Relaxed structures from a DFT study of these cases:
- TaCl5 adsorbed on a full inhibitor layer of butanethiol (bound by BuSH → C4H9S* + ½ H2; 5.9 per nm²) on bare Mo(110)
- the reaction [C4H9S]* + TaCl5 → Cl* + [C4H9S]TaCl4 at a full inhibitor layer of butanethiol (bound by BuSH → C4H9S* + ½ H2; 5.9 per nm²) on bare Mo(110)
- the reaction TaCl5 → TaCl4* + Cl* at a full inhibitor layer of butanethiol (bound by BuSH → C4H9S* + ½ H2; 5.9 per nm²) on bare Mo(110)
- TaCl5 adsorbed on a full inhibitor layer of butanethiol (bound by BuSH → C4H9S* + ½ H2; 5.9 per nm²), less one molecule per cell, on bare Mo(110)
- the reaction TaCl5 → TaCl4* + Cl* at a full inhibitor layer of butanethiol (bound by BuSH → C4H9S* + ½ H2; 5.9 per nm²), less one molecule per cell, on bare Mo(110)
- the reaction [C4H9S]* + TaCl5 → Cl* + [C4H9S]TaCl4* at a full inhibitor layer of butanethiol (bound by BuSH → C4H9S* + ½ H2; 5.9 per nm²), less one molecule per cell, on bare Mo(110)

They can include metastable forms and reference structures, such as a clean host or a free molecule. Learned potentials proposed many of the starting structures, and made any amorphous part.

A slab (C32Cl5H72Mo88S8Ta), relaxed in r2SCAN+rVV10 with the first 44 atoms held:
206
Lattice="12.9631 0 0 -6.1003 11.8623 0 0 0 30" pbc="T T F"
Mo 6.482 0 6
Mo 9.15 0.539 6
Mo 11.819 1.078 6
Mo 1.525 1.618 6
Mo 4.194 2.157 6
Mo 6.863 2.696 6
Mo 9.532 3.235 6
Mo -0.762 3.774 6
Mo 1.906 4.314 6
Mo 4.575 4.853 6
Mo 7.244 5.392 6
Mo -3.05 5.931 6
Mo -0.381 6.47 6
Mo 2.288 7.01 6
Mo 4.957 7.549 6
Mo 7.625 8.088 6
Mo -2.669 8.627 6
Mo 0 9.166 6
Mo 2.669 9.706 6
Mo 5.338 10.245 6
Mo -4.957 10.784 6
Mo -2.288 11.323 6
Mo 0 0 8.223
Mo 2.669 0.539 8.223
Mo 5.338 1.078 8.223
Mo 8.007 1.618 8.223
Mo 10.676 2.157 8.223
Mo 0.381 2.696 8.223
Mo 3.05 3.235 8.223
Mo 5.719 3.774 8.223
Mo 8.388 4.314 8.223
Mo -1.906 4.853 8.223
Mo 0.763 5.392 8.223
Mo 3.431 5.931 8.223
Mo 6.1 6.47 8.223
Mo 8.769 7.01 8.223
Mo -1.525 7.549 8.223
Mo 1.144 8.088 8.223
Mo 3.813 8.627 8.223
Mo 6.482 9.166 8.223
Mo -3.813 9.706 8.223
Mo -1.144 10.245 8.223
Mo 1.525 10.784 8.223
Mo 4.194 11.323 8.223
Mo 9.147 0.533 10.421
Mo 11.811 1.099 10.41
Mo 6.831 2.704 10.404
Mo -0.406 6.459 10.434
Mo 4.948 7.543 10.44
Mo -2.648 8.638 10.422
Mo 2.655 9.725 10.448
Mo 5.37 10.225 10.404
Mo -4.937 10.773 10.449
Mo 6.468 0.005 10.501
Mo 1.546 1.622 10.453
Mo 4.178 2.148 10.473
Mo 9.532 3.237 10.506
Mo -0.778 3.754 10.466
Mo 1.898 4.333 10.454
Mo 4.535 4.893 10.458
Mo 7.26 5.376 10.464
Mo 9.908 5.92 10.465
Mo 2.288 7.018 10.456
Mo 7.623 8.067 10.482
Mo 0.016 9.175 10.48
Mo -2.272 11.331 10.465
Mo 5.671 3.72 12.507
Mo 3.893 8.623 12.543
Mo 4.272 11.288 12.516
Mo 2.639 0.581 12.639
Mo 8.017 1.596 12.571
Mo 0.329 2.655 12.573
Mo 0.802 5.416 12.557
Mo 8.811 7.069 12.567
Mo 1.093 8.084 12.622
Mo 6.487 9.167 12.639
Mo -3.797 9.682 12.643
Mo -6.071 11.839 12.56
Mo 10.64 2.075 12.714
Mo 3.029 3.212 12.747
Mo 8.309 4.257 12.74
Mo -1.893 4.817 12.732
Mo 3.451 5.968 12.683
Mo -1.449 7.577 12.662
Mo -1.243 10.276 12.656
Mo 1.635 10.755 12.709
Mo 5.415 1.046 12.78
Mo 6.142 6.431 12.763
S 9.244 0.493 14.324
S 6.665 2.785 14.447
S -1.169 3.244 14.437
S -5.359 10.511 14.415
S 7.83 6.002 14.462
S 4.61 7.313 14.474
Cl 2.173 4.939 14.582
S 3.046 1.791 14.738
Cl -1.9 6.348 14.728
Cl 1.878 9.156 14.787
S -0.489 11.265 14.905
Ta -0.571 8.806 14.962
H 1.092 2.865 15.637
H 0.946 1.115 15.669
C 1.607 1.948 15.907
H 6.177 4.592 15.896
H 4.984 3.289 16.038
C 6.051 3.521 16.049
H 7.852 7.814 15.991
H 5.984 9.762 16.022
C 6.713 10.574 16.048
H 6.169 11.515 15.958
H 7.769 0.084 16.121
C 8.796 0.457 16.129
H 10.075 3.331 16.079
C 11.137 3.085 16.166
C 7.723 6.745 16.168
H 2.991 6.78 16.168
C 4.079 6.842 16.217
Cl -2.599 8.993 16.212
H 3.859 10.55 16.335
H 11.241 2.022 16.404
H 4.479 5.837 16.377
H -2.359 11.507 16.415
H 4.845 1.027 16.491
H 8.797 1.495 16.452
H 6.695 6.554 16.477
C -1.315 11.803 16.489
Cl 0.306 7.458 16.825
H -3.242 6.414 16.891
C 3.622 11.435 16.932
H -1.32 5.007 17.004
H 10.666 0.095 17.102
H -0.031 3.841 17.065
H 5.571 8.102 17.137
H 7.829 3.131 17.194
C -1.11 3.951 17.182
C 8.695 6.232 17.208
H 3.936 8.742 17.167
H -4.549 11.251 17.162
C 6.742 3.047 17.307
H 3.477 3.517 17.3
H 8.579 5.15 17.34
C 4.522 7.828 17.279
C -5.374 10.544 17.277
C 1.987 1.964 17.38
H -4.909 9.564 17.375
H 6.527 1.988 17.48
H -0.341 10.145 17.478
H 2.666 1.141 17.617
H 1.888 4.092 17.713
C -0.634 11.179 17.693
C 2.588 3.268 17.887
H 0.291 11.718 17.921
H 1.07 1.765 17.954
H 2.115 10.454 18.118
C 3.043 11.013 18.281
H 6.633 4.904 18.366
H 8.589 8.028 18.36
H 6.335 11.851 18.448
H 5.212 3.907 18.544
C 6.302 3.872 18.512
H 2.432 6.287 18.497
C 8.454 6.958 18.533
C 6.808 10.866 18.549
C -1.499 3.574 18.608
H 10.388 3.735 18.745
C 4.355 7.289 18.703
H 5.989 10.147 18.661
H -2.464 10.653 18.663
H 8.192 1.036 18.8
H 11.633 2.5 18.759
H 4.932 6.363 18.803
H 3.739 10.314 18.754
H 7.415 6.826 18.856
C -1.531 11.162 18.926
H 2.314 7.954 19.02
C 2.911 7.045 19.119
H 4.301 0.324 19.21
C 8.905 0.325 19.219
H -2.522 6.714 19.324
H 9.836 0.87 19.403
C 2.938 3.181 19.367
H -0.784 5.44 19.449
H 4.816 8.007 19.392
H 3.74 2.459 19.541
H 0.351 4.11 19.591
C -0.708 4.368 19.639
C 9.411 6.525 19.631
H -4.487 11.604 19.72
C 6.834 3.345 19.836
H 7.926 3.296 19.834
H 3.261 4.143 19.77
H -0.621 9.421 19.826
C -5.275 10.85 19.791
H 9.315 5.459 19.852
H -4.79 9.879 19.917
H 6.461 2.336 20.036
H 2.076 2.849 19.953
C -0.87 10.45 20.098
H 2.855 6.712 20.158
H 2.414 11.859 20.184
H 0.057 10.95 20.39
H 9.23 7.074 20.557
H 6.53 3.984 20.667
H -1.057 4.175 20.655
H 7.108 11.055 20.693
H -1.524 10.422 20.972

A slab (C28ClH63Mo88S7), relaxed in r2SCAN+rVV10 with the first 44 atoms held:
187
Lattice="12.9631 0 0 -6.1003 11.8623 0 0 0 30" pbc="T T F"
Mo 6.482 0 6
Mo 9.15 0.539 6
Mo 11.819 1.078 6
Mo 1.525 1.618 6
Mo 4.194 2.157 6
Mo 6.863 2.696 6
Mo 9.532 3.235 6
Mo -0.762 3.774 6
Mo 1.906 4.314 6
Mo 4.575 4.853 6
Mo 7.244 5.392 6
Mo -3.05 5.931 6
Mo -0.381 6.47 6
Mo 2.288 7.01 6
Mo 4.957 7.549 6
Mo 7.625 8.088 6
Mo -2.669 8.627 6
Mo 0 9.166 6
Mo 2.669 9.706 6
Mo 5.338 10.245 6
Mo -4.957 10.784 6
Mo -2.288 11.323 6
Mo 0 0 8.223
Mo 2.669 0.539 8.223
Mo 5.338 1.078 8.223
Mo 8.007 1.618 8.223
Mo 10.676 2.157 8.223
Mo 0.381 2.696 8.223
Mo 3.05 3.235 8.223
Mo 5.719 3.774 8.223
Mo 8.388 4.314 8.223
Mo -1.906 4.853 8.223
Mo 0.763 5.392 8.223
Mo 3.431 5.931 8.223
Mo 6.1 6.47 8.223
Mo 8.769 7.01 8.223
Mo -1.525 7.549 8.223
Mo 1.144 8.088 8.223
Mo 3.813 8.627 8.223
Mo 6.482 9.166 8.223
Mo -3.813 9.706 8.223
Mo -1.144 10.245 8.223
Mo 1.525 10.784 8.223
Mo 4.194 11.323 8.223
Mo 9.157 0.528 10.441
Mo 11.806 1.1 10.415
Mo 1.552 1.616 10.444
Mo -0.4 6.476 10.431
Mo -2.656 8.618 10.425
Mo 0 9.166 10.45
Mo 2.665 9.72 10.423
Mo 6.503 0.017 10.473
Mo 4.197 2.144 10.457
Mo 6.867 2.714 10.451
Mo 9.515 3.223 10.509
Mo -0.765 3.783 10.467
Mo 1.905 4.326 10.455
Mo 4.541 4.863 10.46
Mo 7.267 5.386 10.453
Mo 9.906 5.922 10.46
Mo 2.283 7.013 10.466
Mo 4.962 7.546 10.45
Mo 7.626 8.103 10.463
Mo 5.353 10.242 10.451
Mo -4.968 10.771 10.457
Mo -2.28 11.306 10.467
Mo 12.958 0.005 12.596
Mo 2.664 0.538 12.621
Mo 5.304 1.029 12.634
Mo 10.677 2.154 12.608
Mo 0.375 2.646 12.585
Mo 5.758 3.769 12.554
Mo -1.841 4.846 12.643
Mo 0.803 5.437 12.61
Mo 6.095 6.483 12.582
Mo 8.82 7.062 12.604
Mo -1.495 7.531 12.582
Mo 1.128 8.087 12.579
Mo 3.768 8.65 12.569
Mo -3.776 9.713 12.65
Mo -1.152 10.226 12.601
Mo 1.462 10.728 12.622
Mo 4.202 11.353 12.59
Mo 3.035 3.236 12.738
Mo 3.489 5.966 12.694
Mo 6.445 9.155 12.688
Mo 8.021 1.603 12.785
Mo 8.412 4.398 12.803
S 7.078 3.124 14.416
S 4.751 7.396 14.402
S -5.32 10.506 14.395
S 2.653 11.806 14.405
S 3.797 1.659 14.507
S -1.041 3.208 14.471
Cl 2.259 4.844 14.59
S 8.368 6.133 14.761
H -1.509 6.401 14.994
H 11.484 1.102 15.528
H 1.854 1.275 15.823
H -3.38 7.853 15.839
C 11.341 2.129 15.879
H 0.796 6.9 15.939
H -3.127 11.753 15.873
C 2.894 0.975 15.978
H 10.272 2.315 15.978
C -1.941 6.294 16.008
C -3.365 6.777 16.014
H 1.523 9.68 16.039
H 4.335 5.789 16.13
H 7.271 0.322 16.217
C 6.878 3.48 16.221
H 6.394 4.461 16.203
H -1.884 5.224 16.23
C 4.364 6.881 16.151
H 6.101 10.357 16.208
C 7.165 10.61 16.191
C 2.161 11.719 16.18
H 8.938 4.013 16.444
H 3.358 7.256 16.352
H -5.686 11.664 16.452
H 6.163 2.739 16.588
H 8.978 0.479 16.719
H 6.394 7.088 16.745
H 3.152 9.882 16.675
C 2.136 10.298 16.706
H 3.84 3.511 16.807
H -1.175 8.156 16.751
H 7.842 8.678 16.785
C 0.382 6.68 16.927
H -3.9 9.924 16.907
H 0.202 2.266 16.998
C 8.155 3.529 17.036
H 9.128 6.58 16.984
C -1.082 7.089 16.988
H 0.506 5.607 17.1
C 5.41 7.392 17.118
H 5.395 8.488 17.121
C -4.963 9.718 17.077
C -0.874 2.4 17.167
C 3.432 1.46 17.309
H 8.498 2.515 17.263
H 4.489 1.181 17.406
H 2.212 3.227 17.363
C 3.256 2.954 17.548
H -1.007 3.445 17.469
H 0.976 7.213 17.673
H 11.751 0.436 17.985
H -1.474 6.962 18.006
H 2.901 0.906 18.098
H 7.604 5.315 18.081
C 1.588 10.235 18.133
H 0.54 10.558 18.127
C 11.633 1.48 18.296
C 7.959 4.31 18.334
H 10.56 1.623 18.466
H 5.25 5.779 18.529
C 5.215 6.873 18.542
H 1.583 9.191 18.456
H 10.044 4.855 18.568
C 7.686 9.888 18.56
H 3.045 6.961 18.661
H 6.623 9.683 18.736
H 7.164 3.848 18.931
H -5.117 10.932 18.851
H 8.363 0.279 18.951
C 3.655 3.364 18.958
H 4.715 3.163 19.143
H 3.482 4.427 19.13
H 8.389 7.923 19.147
H 3.446 10.843 19.081
C 2.376 11.071 19.136
C 9.238 4.407 19.156
H 6.066 7.197 19.151
C 3.92 7.34 19.193
H 3.859 8.432 19.195
H -3.359 9.188 19.287
H 0.51 1.578 19.434
C -4.421 8.97 19.423
H 9.575 3.42 19.482
C -0.563 1.726 19.587
H 3.081 2.809 19.704
H -0.705 2.752 19.936
H 9.094 5.02 20.048
H 3.85 7 20.228
H 2.046 10.879 20.158
H 12.08 1.052 20.383
H -4.655 9.076 20.484

A molecule (C4Cl4H9STa), relaxed in r2SCAN+rVV10:
19
C4Cl4H9STa
C -0.207 -1.91 2.443
C -0.771 -1.59 1.066
C 0.19 -0.747 0.232
C -0.387 -0.446 -1.14
S 0.748 0.531 -2.194
H -0.905 -2.509 3.028
H 0.728 -2.469 2.362
H 0.001 -0.996 3.002
H -1.72 -1.053 1.169
H -0.998 -2.518 0.532
H 0.4 0.192 0.752
H 1.145 -1.269 0.121
H -1.338 0.08 -1.075
H -0.537 -1.367 -1.709
Ta 0.725 2.827 -1.774
Cl 2.425 2.87 -3.347
Cl 2.09 3.652 -0.146
Cl -0.587 4.169 -3.072
Cl -1.003 2.553 -0.248
